Relaxed structures from a DFT study of the Si-terminated fluorite CoSi2(111) / 3.3 Cl atoms per nm² / Si-terminated fluorite CoSi2(111) junction

They can include metastable forms and reference structures, such as a clean host or a free molecule. Learned potentials proposed many of the starting structures, and made any amorphous part.

The stack (Cl2Co39Si78), relaxed in r2SCAN under constraints:
119
Lattice="6.5102 0 0 -3.2551 9.3966 0 0 0 38" pbc="T T F"
Si 2.17 0 6.5
Si 5.425 1.879 6.5
Si 2.17 3.759 6.5
Si -1.085 5.638 6.5
Si 2.17 7.517 6.5
Co 0 0 7.267
Co 3.255 1.879 7.267
Co 0 3.759 7.267
Co 3.255 5.638 7.267
Co 0 7.517 7.267
Si 4.34 0 8.034
Si 1.085 1.879 8.034
Si 4.34 3.759 8.034
Si 1.085 5.638 8.034
Si -2.17 7.517 8.034
Si 0 0 9.569
Si 3.255 1.879 9.569
Si 0 3.759 9.569
Si 3.255 5.638 9.569
Si 0 7.517 9.569
Co 4.34 0 10.336
Co 1.085 1.879 10.336
Co 4.34 3.759 10.336
Co 1.085 5.638 10.336
Co -2.17 7.517 10.336
Si 2.17 0 11.103
Si 5.425 1.879 11.103
Si 2.17 3.759 11.103
Si -1.085 5.638 11.103
Si 2.17 7.517 11.103
Si 4.343 0 12.621
Si 1.056 1.884 12.618
Si 4.352 3.763 12.62
Si 1.1 5.63 12.634
Si -2.161 7.537 12.635
Co 2.167 0.03 13.437
Co 2.179 3.741 13.423
Co -1.077 5.642 13.408
Co 2.171 7.525 13.416
Co 5.433 1.882 13.456
Si 3.263 1.88 14.096
Si -0.019 3.777 14.137
Si 3.278 5.679 14.134
Si 0.016 7.49 14.145
Si 3.23 9.391 14.164
Si 2.163 3.955 15.59
Si -1.16 9.189 15.603
Si -1.066 5.626 15.722
Si 2.177 7.537 15.725
Si 5.053 1.829 15.762
Co -0.006 3.714 16.4
Co 6.459 0.027 16.515
Co 3.271 5.636 16.492
Co -0.023 7.56 16.503
Cl 1.387 1.813 16.814
Si 4.218 3.684 17.172
Si 1.1 5.706 17.207
Si -2.199 7.503 17.32
Si 1.092 9.351 17.338
Cl 0.076 3.537 18.779
Si 3.29 5.515 18.814
Si -0.028 7.343 18.835
Si 3.229 9.257 18.886
Si 3.329 1.725 19.025
Co 4.442 3.608 19.529
Co 1.095 5.428 19.561
Co -2.197 7.394 19.625
Co 1.044 9.2 19.625
Co 1.131 1.756 19.73
Si -1.115 5.588 20.45
Si 2.14 7.321 20.373
Si -1.118 9.255 20.429
Si 5.407 1.62 20.492
Si 2.352 3.65 20.451
Si 4.411 3.603 21.925
Si 1.097 5.463 21.911
Si -2.171 7.368 21.949
Si 1.11 1.725 21.977
Si 1.082 9.218 21.956
Co 5.446 1.712 22.729
Co 2.226 3.604 22.697
Co -1.063 5.48 22.711
Co 2.168 7.338 22.682
Co -1.081 9.239 22.717
Si 3.273 1.713 23.484
Si 0.041 3.602 23.479
Si 3.274 5.489 23.48
Si 0.011 7.357 23.48
Si 3.257 9.216 23.482
Si 5.446 1.723 25.015
Si 2.191 3.602 25.015
Si -1.064 5.481 25.015
Si 2.191 7.361 25.015
Si -1.064 9.24 25.015
Co 3.276 1.723 25.782
Co 0.021 3.602 25.782
Co 3.276 5.481 25.782
Co 0.021 7.361 25.782
Co 3.276 9.24 25.782
Si 1.106 1.723 26.549
Si 4.361 3.602 26.549
Si 1.106 5.481 26.549
Si -2.149 7.361 26.549
Si 1.106 9.24 26.549
Si 3.276 1.723 28.084
Si 0.021 3.602 28.084
Si 3.276 5.481 28.084
Si 0.021 7.361 28.084
Si 3.276 9.24 28.084
Co 1.106 1.723 28.851
Co 4.361 3.602 28.851
Co 1.106 5.481 28.851
Co -2.149 7.361 28.851
Co 1.106 9.24 28.851
Si 5.446 1.723 29.618
Si 2.191 3.602 29.618
Si -1.064 5.481 29.618
Si 2.191 7.361 29.618
Si -1.064 9.24 29.618

The stack (Cl2Co39Si78), relaxed in r2SCAN under constraints:
119
Lattice="6.5102 0 0 -3.2551 9.3966 0 0 0 38" pbc="T T F"
Si 2.17 0 6.5
Si 5.425 1.879 6.5
Si 2.17 3.759 6.5
Si -1.085 5.638 6.5
Si 2.17 7.517 6.5
Co 0 0 7.267
Co 3.255 1.879 7.267
Co 0 3.759 7.267
Co 3.255 5.638 7.267
Co 0 7.517 7.267
Si 4.34 0 8.034
Si 1.085 1.879 8.034
Si 4.34 3.759 8.034
Si 1.085 5.638 8.034
Si -2.17 7.517 8.034
Si 0 0 9.569
Si 3.255 1.879 9.569
Si 0 3.759 9.569
Si 3.255 5.638 9.569
Si 0 7.517 9.569
Co 4.34 0 10.336
Co 1.085 1.879 10.336
Co 4.34 3.759 10.336
Co 1.085 5.638 10.336
Co -2.17 7.517 10.336
Si 2.17 0 11.103
Si 5.425 1.879 11.103
Si 2.17 3.759 11.103
Si -1.085 5.638 11.103
Si 2.17 7.517 11.103
Si 1.053 1.874 12.612
Si 4.334 3.787 12.61
Si 1.099 5.643 12.625
Si -2.161 7.53 12.627
Si 1.096 9.363 12.614
Co 5.404 1.877 13.447
Co -1.082 5.65 13.402
Co 2.182 0.008 13.457
Co 2.161 3.749 13.464
Co 2.186 7.509 13.453
Si 3.253 1.878 13.937
Si -0.052 3.78 14.146
Si 3.284 5.648 14.19
Si 0.031 7.508 14.171
Si 3.246 9.374 14.162
Si 5.739 1.844 15.62
Si 1.911 4.022 15.636
Si -1.064 5.753 15.649
Si 2.175 7.474 15.749
Si -1.228 9.193 15.671
Co -0.098 3.821 16.536
Co 3.234 5.622 16.56
Co -0.007 7.551 16.556
Co 3.182 9.371 16.552
Cl 2.707 1.834 16.713
Cl 4.41 3.952 17.443
Si 1.048 5.655 17.409
Si -2.192 7.523 17.392
Si 1.188 9.183 17.467
Si -0.06 7.513 18.92
Si -3.253 9.394 18.929
Si 0.089 3.767 19.008
Si 3.125 5.75 18.994
Si 3.177 1.844 19.276
Co 4.281 3.778 19.647
Co 4.292 0.013 19.666
Co 1.032 1.869 19.737
Co 1.021 5.686 19.723
Co -2.2 7.506 19.697
Si 5.398 1.893 20.475
Si 2.117 3.808 20.489
Si -1.129 5.639 20.485
Si 2.131 7.559 20.492
Si -1.146 9.356 20.499
Si 4.295 0.011 22.014
Si 1.042 1.886 22.026
Si 4.298 3.772 21.978
Si 1.036 5.66 22.032
Si -2.22 7.517 22.022
Co 2.122 0.006 22.77
Co 5.378 1.897 22.754
Co 2.131 3.769 22.759
Co -1.138 5.638 22.766
Co 2.124 7.536 22.775
Si 6.462 0.018 23.538
Si 3.211 1.89 23.529
Si -0.042 3.769 23.536
Si 3.204 5.65 23.537
Si -0.052 7.521 23.538
Si 2.127 0.013 25.071
Si 5.382 1.892 25.071
Si 2.127 3.772 25.071
Si -1.128 5.651 25.071
Si 2.127 7.53 25.071
Co 6.467 0.013 25.838
Co 3.212 1.892 25.838
Co -0.043 3.772 25.838
Co 3.212 5.651 25.838
Co -0.043 7.53 25.838
Si 4.297 0.013 26.605
Si 1.042 1.892 26.605
Si 4.297 3.772 26.605
Si 1.042 5.651 26.605
Si -2.213 7.53 26.605
Si 6.467 0.013 28.14
Si 3.212 1.892 28.14
Si -0.043 3.772 28.14
Si 3.212 5.651 28.14
Si -0.043 7.53 28.14
Co 4.297 0.013 28.907
Co 1.042 1.892 28.907
Co 4.297 3.772 28.907
Co 1.042 5.651 28.907
Co -2.213 7.53 28.907
Si 2.127 0.013 29.674
Si 5.382 1.892 29.674
Si 2.127 3.772 29.674
Si -1.128 5.651 29.674
Si 2.127 7.53 29.674

The stack (Cl2Co39Si78), relaxed in r2SCAN under constraints:
119
Lattice="6.5102 0 0 -3.2551 9.3966 0 0 0 38" pbc="T T F"
Si 2.17 0 6.5
Si 5.425 1.879 6.5
Si 2.17 3.759 6.5
Si -1.085 5.638 6.5
Si 2.17 7.517 6.5
Co 0 0 7.267
Co 3.255 1.879 7.267
Co 0 3.759 7.267
Co 3.255 5.638 7.267
Co 0 7.517 7.267
Si 4.34 0 8.034
Si 1.085 1.879 8.034
Si 4.34 3.759 8.034
Si 1.085 5.638 8.034
Si -2.17 7.517 8.034
Si 0 0 9.569
Si 3.255 1.879 9.569
Si 0 3.759 9.569
Si 3.255 5.638 9.569
Si 0 7.517 9.569
Co 4.34 0 10.336
Co 1.085 1.879 10.336
Co 4.34 3.759 10.336
Co 1.085 5.638 10.336
Co -2.17 7.517 10.336
Si 2.17 0 11.103
Si 5.425 1.879 11.103
Si 2.17 3.759 11.103
Si -1.085 5.638 11.103
Si 2.17 7.517 11.103
Si 4.343 0.012 12.604
Si 1.064 1.891 12.605
Si 4.33 3.781 12.61
Si 1.081 5.631 12.628
Si -2.189 7.505 12.635
Co 5.449 1.908 13.445
Co 2.14 7.532 13.438
Co -1.1 9.393 13.408
Co 2.204 3.755 13.465
Co -1.104 5.632 13.471
Si 3.233 1.852 13.995
Si 0.001 3.796 14.099
Si -3.248 9.379 14.13
Si 3.245 5.686 14.194
Si 0 7.507 14.187
Si 4.983 1.517 15.572
Si 1.848 4.069 15.649
Si -1.104 9.271 15.611
Si -1.18 5.802 15.722
Si 2.15 7.582 15.748
Co -0.014 0.105 16.476
Co 3.18 5.746 16.558
Co -0.046 7.59 16.6
Cl 1.479 2.144 16.788
Cl 4.741 3.122 16.846
Si -2.277 7.68 17.35
Si 1.092 5.753 17.368
Si 1.122 9.357 17.366
Co -1.072 5.782 18.125
Si -0.035 0.167 18.912
Si 3.114 5.761 18.916
Si -0.051 7.739 18.951
Si -0.091 3.902 19.2
Si 3.169 2.094 19.292
Co 4.269 0.212 19.619
Co 0.959 5.835 19.695
Co -2.223 7.618 19.651
Co 1 2.041 19.821
Co 4.251 4.005 19.803
Si 2.08 0.126 20.484
Si 5.346 2.058 20.527
Si 2.073 3.983 20.536
Si 2.114 7.705 20.451
Si -1.153 5.843 20.607
Si 4.255 0.177 22
Si 1.002 5.838 22.04
Si -2.256 7.695 22.018
Si 1 2.058 22.084
Si 4.247 3.948 22.078
Co 2.087 0.167 22.777
Co 5.331 2.05 22.799
Co 2.076 3.953 22.812
Co -1.17 5.829 22.832
Co 2.09 7.712 22.757
Si 6.426 0.177 23.567
Si 3.158 2.053 23.558
Si -0.094 3.937 23.569
Si 3.162 5.839 23.57
Si -0.074 7.706 23.565
Si 2.075 0.193 25.102
Si 5.33 2.072 25.102
Si 2.075 3.952 25.102
Si -1.18 5.831 25.102
Si 2.075 7.71 25.102
Co 6.415 0.193 25.869
Co 3.16 2.072 25.869
Co -0.095 3.952 25.869
Co 3.16 5.831 25.869
Co -0.095 7.71 25.869
Si 4.245 0.193 26.636
Si 0.99 2.072 26.636
Si 4.245 3.952 26.636
Si 0.99 5.831 26.636
Si -2.265 7.71 26.636
Si 6.415 0.193 28.171
Si 3.16 2.072 28.171
Si -0.095 3.952 28.171
Si 3.16 5.831 28.171
Si -0.095 7.71 28.171
Co 4.245 0.193 28.938
Co 0.99 2.072 28.938
Co 4.245 3.952 28.938
Co 0.99 5.831 28.938
Co -2.265 7.71 28.938
Si 2.075 0.193 29.705
Si 5.33 2.072 29.705
Si 2.075 3.952 29.705
Si -1.18 5.831 29.705
Si 2.075 7.71 29.705

The stack (Cl2Co39Si78), relaxed in r2SCAN under constraints:
119
Lattice="6.5102 0 0 -3.2551 9.3966 0 0 0 38" pbc="T T F"
Si 2.17 0 6.5
Si 5.425 1.879 6.5
Si 2.17 3.759 6.5
Si -1.085 5.638 6.5
Si 2.17 7.517 6.5
Co 0 0 7.267
Co 3.255 1.879 7.267
Co 0 3.759 7.267
Co 3.255 5.638 7.267
Co 0 7.517 7.267
Si 4.34 0 8.034
Si 1.085 1.879 8.034
Si 4.34 3.759 8.034
Si 1.085 5.638 8.034
Si -2.17 7.517 8.034
Si 0 0 9.569
Si 3.255 1.879 9.569
Si 0 3.759 9.569
Si 3.255 5.638 9.569
Si 0 7.517 9.569
Co 4.34 0 10.336
Co 1.085 1.879 10.336
Co 4.34 3.759 10.336
Co 1.085 5.638 10.336
Co -2.17 7.517 10.336
Si 2.17 0 11.103
Si 5.425 1.879 11.103
Si 2.17 3.759 11.103
Si -1.085 5.638 11.103
Si 2.17 7.517 11.103
Si 1.094 1.881 12.622
Si 4.313 3.767 12.624
Si 1.094 5.635 12.642
Si -2.163 7.545 12.636
Si 1.088 9.379 12.616
Co 5.449 1.864 13.339
Co 2.189 0.027 13.442
Co -1.101 5.646 13.419
Co 2.184 7.518 13.449
Co 2.152 3.74 13.501
Si 3.312 1.877 14.123
Si 6.504 0.003 14.172
Si -0.1 3.742 14.159
Si 3.263 5.664 14.195
Si 0.028 7.493 14.159
Si 5.304 1.809 15.589
Si 1.804 4.116 15.622
Si -1.121 9.247 15.613
Si -1.123 5.796 15.7
Si 2.176 7.553 15.767
Co -0.237 3.862 16.518
Co -0.01 7.616 16.548
Co -0.018 0.066 16.557
Co 3.168 5.647 16.576
Cl 1.692 1.656 16.883
Cl 4.149 3.695 17.346
Si 0.96 5.701 17.409
Si -2.214 7.549 17.365
Si 1.149 9.363 17.359
Si 6.417 0.091 18.945
Si -0.106 7.622 18.89
Si -0.023 3.903 19.001
Si 3.101 5.838 18.957
Si 3.101 1.953 19.332
Co 4.215 0.129 19.613
Co 4.201 3.882 19.633
Co 0.978 5.806 19.714
Co -2.254 7.626 19.682
Co 0.952 2.001 19.782
Si -1.193 5.744 20.446
Si 2.035 0.07 20.489
Si 5.323 2.001 20.471
Si 2.036 3.932 20.482
Si 2.072 7.673 20.458
Si 4.224 0.119 21.984
Si 0.972 2.001 22.042
Si 4.224 3.889 21.964
Si 0.969 5.775 22.018
Si -2.287 7.629 22.004
Co 5.3 2.006 22.744
Co -1.206 5.75 22.74
Co 2.056 0.115 22.761
Co 2.06 3.886 22.753
Co 2.057 7.653 22.75
Si 6.393 0.128 23.523
Si 3.139 2.003 23.517
Si -0.117 3.882 23.52
Si 3.137 5.768 23.522
Si -0.117 7.631 23.522
Si 2.056 0.127 25.056
Si 5.311 2.007 25.056
Si 2.056 3.886 25.056
Si -1.199 5.765 25.056
Si 2.056 7.645 25.056
Co 6.396 0.127 25.823
Co 3.141 2.007 25.823
Co -0.114 3.886 25.823
Co 3.141 5.765 25.823
Co -0.114 7.645 25.823
Si 4.226 0.127 26.59
Si 0.971 2.007 26.59
Si 4.226 3.886 26.59
Si 0.971 5.765 26.59
Si -2.284 7.645 26.59
Si 6.396 0.127 28.125
Si 3.141 2.007 28.125
Si -0.114 3.886 28.125
Si 3.141 5.765 28.125
Si -0.114 7.645 28.125
Co 4.226 0.127 28.892
Co 0.971 2.007 28.892
Co 4.226 3.886 28.892
Co 0.971 5.765 28.892
Co -2.284 7.645 28.892
Si 2.056 0.127 29.659
Si 5.311 2.007 29.659
Si 2.056 3.886 29.659
Si -1.199 5.765 29.659
Si 2.056 7.645 29.659

The stack (Cl2Co39Si78), relaxed in r2SCAN under constraints:
119
Lattice="6.5102 0 0 -3.2551 9.3966 0 0 0 38" pbc="T T F"
Si 2.17 0 6.5
Si 5.425 1.879 6.5
Si 2.17 3.759 6.5
Si -1.085 5.638 6.5
Si 2.17 7.517 6.5
Co 0 0 7.267
Co 3.255 1.879 7.267
Co 0 3.759 7.267
Co 3.255 5.638 7.267
Co 0 7.517 7.267
Si 4.34 0 8.034
Si 1.085 1.879 8.034
Si 4.34 3.759 8.034
Si 1.085 5.638 8.034
Si -2.17 7.517 8.034
Si 0 0 9.569
Si 3.255 1.879 9.569
Si 0 3.759 9.569
Si 3.255 5.638 9.569
Si 0 7.517 9.569
Co 4.34 0 10.336
Co 1.085 1.879 10.336
Co 4.34 3.759 10.336
Co 1.085 5.638 10.336
Co -2.17 7.517 10.336
Si 2.17 0 11.103
Si 5.425 1.879 11.103
Si 2.17 3.759 11.103
Si -1.085 5.638 11.103
Si 2.17 7.517 11.103
Si 1.053 1.88 12.616
Si 4.349 3.79 12.607
Si 1.103 5.639 12.625
Si -2.172 7.535 12.628
Si 1.092 9.355 12.619
Co 5.41 1.875 13.44
Co -1.082 5.653 13.375
Co 2.165 0.011 13.482
Co 2.186 3.756 13.457
Co 2.173 7.498 13.465
Si 3.246 1.878 13.909
Si -0.018 3.8 14.136
Si 3.299 5.657 14.214
Si 0.02 7.503 14.179
Si 3.217 9.357 14.175
Si 5.692 1.884 15.602
Si -1.051 5.732 15.615
Si 2.025 4.011 15.651
Si -1.274 9.168 15.681
Si 2.171 7.457 15.784
Co 0.017 3.803 16.444
Co 6.448 0.039 16.589
Co 3.309 5.617 16.618
Co -0.047 7.55 16.565
Cl 3.221 2.013 16.659
Si 1.076 5.663 17.403
Si -2.241 7.551 17.428
Si 1.145 9.137 17.492
Si 0.645 1.961 17.564
Cl 4.726 4.218 17.701
Si -0.184 7.464 18.945
Si 6.375 0.035 18.991
Si 3.017 5.722 19.062
Si 3.102 1.899 19.308
Co 0.933 1.965 19.741
Co 0.873 5.593 19.741
Co -2.358 7.571 19.725
Co 0.897 9.38 19.691
Co 4.212 3.795 19.833
Si 1.978 0.014 20.538
Si 5.297 1.874 20.538
Si 1.955 7.501 20.524
Si 2.049 3.822 20.566
Si -1.265 5.719 20.579
Si 4.167 0.018 22.045
Si 0.912 1.905 22.087
Si 4.158 3.784 22.095
Si 0.898 5.658 22.08
Si -2.35 7.536 22.059
Co 1.995 0.018 22.817
Co 5.248 1.891 22.829
Co 1.99 3.786 22.846
Co 1.99 7.541 22.809
Co -1.269 5.667 22.855
Si 6.334 0.013 23.599
Si 3.076 1.898 23.593
Si -0.177 3.781 23.605
Si 3.067 5.668 23.602
Si -0.174 7.548 23.602
Si 1.995 0.023 25.137
Si 5.25 1.902 25.137
Si 1.995 3.781 25.137
Si -1.26 5.661 25.137
Si 1.995 7.54 25.137
Co 6.335 0.023 25.904
Co 3.08 1.902 25.904
Co -0.175 3.781 25.904
Co 3.08 5.661 25.904
Co -0.175 7.54 25.904
Si 4.165 0.023 26.671
Si 0.91 1.902 26.671
Si 4.165 3.781 26.671
Si 0.91 5.661 26.671
Si -2.345 7.54 26.671
Si 6.335 0.023 28.205
Si 3.08 1.902 28.205
Si -0.175 3.781 28.205
Si 3.08 5.661 28.205
Si -0.175 7.54 28.205
Co 4.165 0.023 28.973
Co 0.91 1.902 28.973
Co 4.165 3.781 28.973
Co 0.91 5.661 28.973
Co -2.345 7.54 28.973
Si 1.995 0.023 29.74
Si 5.25 1.902 29.74
Si 1.995 3.781 29.74
Si -1.26 5.661 29.74
Si 1.995 7.54 29.74

The stack (Cl2Co39Si78), relaxed in r2SCAN under constraints:
119
Lattice="6.5102 0 0 -3.2551 9.3966 0 0 0 38" pbc="T T F"
Si 2.17 0 6.5
Si 5.425 1.879 6.5
Si 2.17 3.759 6.5
Si -1.085 5.638 6.5
Si 2.17 7.517 6.5
Co 0 0 7.267
Co 3.255 1.879 7.267
Co 0 3.759 7.267
Co 3.255 5.638 7.267
Co 0 7.517 7.267
Si 4.34 0 8.034
Si 1.085 1.879 8.034
Si 4.34 3.759 8.034
Si 1.085 5.638 8.034
Si -2.17 7.517 8.034
Si 0 0 9.569
Si 3.255 1.879 9.569
Si 0 3.759 9.569
Si 3.255 5.638 9.569
Si 0 7.517 9.569
Co 4.34 0 10.336
Co 1.085 1.879 10.336
Co 4.34 3.759 10.336
Co 1.085 5.638 10.336
Co -2.17 7.517 10.336
Si 2.17 0 11.103
Si 5.425 1.879 11.103
Si 2.17 3.759 11.103
Si -1.085 5.638 11.103
Si 2.17 7.517 11.103
Si 1.081 1.88 12.622
Si 4.317 3.765 12.627
Si 1.097 5.627 12.634
Si -2.163 7.541 12.632
Si 1.083 9.385 12.625
Co 2.181 0.027 13.432
Co 5.42 1.873 13.369
Co -1.091 5.655 13.405
Co 2.18 7.505 13.437
Co 2.161 3.731 13.477
Si -0.076 3.755 14.141
Si 3.294 1.873 14.233
Si 3.272 5.654 14.184
Si 0.022 7.515 14.166
Si 3.242 9.394 14.154
Si 5.464 1.81 15.605
Si 1.877 4.054 15.614
Si -1.157 9.25 15.632
Si -1.084 5.782 15.665
Si 2.18 7.496 15.742
Co -0.161 3.857 16.493
Co 0.002 7.588 16.546
Co 3.213 9.377 16.501
Co 3.211 5.622 16.56
Cl 4.307 3.803 17.35
Si 1.015 5.677 17.385
Si -2.19 7.536 17.355
Si 1.166 9.31 17.373
Cl 1.975 1.979 17.485
Si 6.462 0.005 18.889
Si 3.149 5.799 18.948
Si -0.052 7.572 18.881
Si 0.015 3.892 18.995
Si 3.242 1.906 19.301
Co 4.295 0.064 19.626
Co 1.017 1.936 19.626
Co 4.276 3.837 19.619
Co 1.038 5.755 19.703
Co -2.192 7.578 19.67
Si 5.439 1.944 20.442
Si -1.13 5.707 20.441
Si 2.113 0.026 20.464
Si 2.113 3.872 20.455
Si 2.14 7.616 20.456
Si 4.298 3.838 21.947
Si 4.297 0.068 21.976
Si 1.047 1.95 21.955
Si 1.038 5.722 22.005
Si -2.219 7.585 21.991
Co 2.123 0.079 22.728
Co 5.386 1.96 22.708
Co 2.128 3.826 22.717
Co -1.137 5.703 22.725
Co 2.126 7.599 22.741
Si 6.465 0.082 23.499
Si 3.219 1.955 23.493
Si -0.042 3.832 23.495
Si 3.204 5.71 23.502
Si -0.053 7.589 23.501
Si 2.125 0.079 25.033
Si 5.38 1.958 25.033
Si 2.125 3.837 25.033
Si -1.13 5.717 25.033
Si 2.125 7.596 25.033
Co 6.465 0.079 25.8
Co 3.21 1.958 25.8
Co -0.045 3.837 25.8
Co 3.21 5.717 25.8
Co -0.045 7.596 25.8
Si 4.295 0.079 26.567
Si 1.04 1.958 26.567
Si 4.295 3.837 26.567
Si 1.04 5.717 26.567
Si -2.215 7.596 26.567
Si 6.465 0.079 28.101
Si 3.21 1.958 28.101
Si -0.045 3.837 28.101
Si 3.21 5.717 28.101
Si -0.045 7.596 28.101
Co 4.295 0.079 28.869
Co 1.04 1.958 28.869
Co 4.295 3.837 28.869
Co 1.04 5.717 28.869
Co -2.215 7.596 28.869
Si 2.125 0.079 29.636
Si 5.38 1.958 29.636
Si 2.125 3.837 29.636
Si -1.13 5.717 29.636
Si 2.125 7.596 29.636

The stack (Cl2Co39Si78), relaxed in r2SCAN under constraints:
119
Lattice="6.5102 0 0 -3.2551 9.3966 0 0 0 38" pbc="T T F"
Si 2.17 0 6.5
Si 5.425 1.879 6.5
Si 2.17 3.759 6.5
Si -1.085 5.638 6.5
Si 2.17 7.517 6.5
Co 0 0 7.267
Co 3.255 1.879 7.267
Co 0 3.759 7.267
Co 3.255 5.638 7.267
Co 0 7.517 7.267
Si 4.34 0 8.034
Si 1.085 1.879 8.034
Si 4.34 3.759 8.034
Si 1.085 5.638 8.034
Si -2.17 7.517 8.034
Si 0 0 9.569
Si 3.255 1.879 9.569
Si 0 3.759 9.569
Si 3.255 5.638 9.569
Si 0 7.517 9.569
Co 4.34 0 10.336
Co 1.085 1.879 10.336
Co 4.34 3.759 10.336
Co 1.085 5.638 10.336
Co -2.17 7.517 10.336
Si 2.17 0 11.103
Si 5.425 1.879 11.103
Si 2.17 3.759 11.103
Si -1.085 5.638 11.103
Si 2.17 7.517 11.103
Si 4.317 0.004 12.617
Si 1.077 1.901 12.618
Si 4.356 3.755 12.635
Si 1.102 5.65 12.633
Si -2.159 7.508 12.621
Co 2.134 0.008 13.441
Co 2.176 3.774 13.408
Co -1.07 5.627 13.416
Co 2.176 7.533 13.421
Co 5.427 1.86 13.457
Si 3.216 1.906 14.135
Si 3.276 5.661 14.144
Si 0.026 7.485 14.138
Si 3.236 9.378 14.104
Si 0.014 3.772 14.158
Si 5.236 1.983 15.636
Si -0.883 9.335 15.603
Si 2.265 3.9 15.678
Si -0.995 5.636 15.715
Si 2.266 7.658 15.738
Co 0.038 3.741 16.443
Co 3.244 1.88 16.524
Co 3.349 5.768 16.465
Co 0.058 7.564 16.492
Cl 0.93 1.555 16.901
Si 4.293 3.807 17.231
Si 1.212 5.74 17.193
Si 4.428 0.009 17.286
Si -2.064 7.526 17.308
Cl 0.246 3.664 18.81
Si 3.437 5.609 18.81
Si 0.145 7.443 18.824
Si 3.45 1.876 18.879
Si -3.119 9.347 19.05
Co 4.626 3.748 19.591
Co 1.262 5.537 19.57
Co -2.025 7.515 19.586
Co 1.243 9.322 19.57
Co 1.264 1.851 19.737
Si 2.3 7.417 20.39
Si -0.904 9.382 20.415
Si 5.526 1.763 20.484
Si 2.529 3.744 20.451
Si -0.95 5.717 20.459
Si 1.259 5.574 21.922
Si -2.008 7.493 21.937
Si 1.253 9.334 21.937
Si 1.268 1.841 21.979
Si 4.567 3.725 21.951
Co 5.601 1.824 22.726
Co 2.379 3.716 22.701
Co -0.905 5.616 22.713
Co 2.333 7.452 22.683
Co -0.906 9.356 22.703
Si 3.432 1.831 23.484
Si 0.193 3.723 23.48
Si 3.434 5.603 23.482
Si 0.18 7.479 23.482
Si -3.083 9.333 23.477
Si 5.608 1.839 25.015
Si 2.353 3.718 25.015
Si -0.902 5.598 25.015
Si 2.353 7.477 25.015
Si -0.902 9.356 25.015
Co 3.438 1.839 25.782
Co 0.183 3.718 25.782
Co 3.438 5.598 25.782
Co 0.183 7.477 25.782
Co -3.072 9.356 25.782
Si 1.268 1.839 26.549
Si 4.523 3.718 26.549
Si 1.268 5.598 26.549
Si -1.987 7.477 26.549
Si 1.268 9.356 26.549
Si 3.438 1.839 28.084
Si 0.183 3.718 28.084
Si 3.438 5.598 28.084
Si 0.183 7.477 28.084
Si -3.072 9.356 28.084
Co 1.268 1.839 28.851
Co 4.523 3.718 28.851
Co 1.268 5.598 28.851
Co -1.987 7.477 28.851
Co 1.268 9.356 28.851
Si 5.608 1.839 29.618
Si 2.353 3.718 29.618
Si -0.902 5.598 29.618
Si 2.353 7.477 29.618
Si -0.902 9.356 29.618
